Relaxed point defects in Zn2GaSbN4 (Pmn21)

Each is one defect in a periodic cell, named by the atoms that it adds and removes. Nearby atoms may have rearranged, and its site needn't be the most stable one. Unless it was free, the lattice is the bulk crystal's, which may come from another functional.

One N vacancy (Ga8N31Sb8Zn16, charge +1), loosely relaxed in r2SCAN:
63
Lattice="6.4973 5.7204 -5.3483 6.4973 -5.7204 -5.3483 -6.4973 5.7204 -5.3483" pbc="T T T"
N 6.496 4.834 -14.055
Zn 4.858 3.838 -13.381
Zn 8.135 3.838 -13.381
N 3.252 0.881 -11.367
N 6.497 0.938 -11.431
N 9.741 0.881 -11.367
N 3.254 6.6 -11.374
N 4.849 3.834 -11.338
N 8.144 3.834 -11.339
N 1.616 3.855 -11.321
N 1.649 9.559 -11.342
Zn 1.614 1.934 -10.727
Zn 4.851 1.926 -10.676
Zn 8.143 1.926 -10.676
Ga 3.226 4.752 -10.727
Sb 6.497 4.791 -10.709
Zn 1.609 7.623 -10.743
Sb -0.001 4.796 -10.484
N 3.264 -0.94 -8.757
N 9.728 -0.941 -8.757
N 3.226 4.804 -8.767
N 6.496 -0.886 -8.731
N -1.607 1.862 -8.672
N 1.605 1.862 -8.672
N 6.497 4.842 -8.708
N -1.618 7.612 -8.682
N 1.617 7.612 -8.683
N 4.901 1.873 -8.647
N 8.092 1.873 -8.646
Zn 4.907 -1.913 -7.994
Zn 8.085 -1.913 -7.994
Ga -0.001 0.947 -8.027
Sb 3.262 0.908 -8.023
Ga 6.496 0.922 -7.989
Sb 9.731 0.908 -8.023
Zn -1.825 3.687 -7.973
Zn 1.824 3.687 -7.972
Zn 4.89 3.803 -8.038
Zn 8.104 3.803 -8.038
Sb 3.259 6.655 -8.014
Ga -0.001 6.95 -7.953
N 6.497 -4.797 -6.085
N -0.001 0.927 -6.085
N 6.497 0.888 -6.056
N 4.88 -1.866 -5.973
N 3.241 0.879 -6.025
N -1.642 3.839 -6.006
N 1.641 3.838 -6.006
N 4.846 3.838 -5.994
Zn 4.882 -3.786 -5.379
Ga 3.27 -0.969 -5.379
Zn -1.624 1.9 -5.353
Zn 1.622 1.899 -5.352
Zn 4.887 1.903 -5.395
Sb -0.001 4.791 -5.365
Sb 6.497 4.791 -5.362
Ga -3.256 4.763 -5.35
Ga 3.255 4.763 -5.35
N 3.27 -0.917 -3.418
N -1.605 1.883 -3.315
N 1.604 1.882 -3.315
Sb 3.237 0.935 -2.665
Ga -0.001 0.959 -2.679
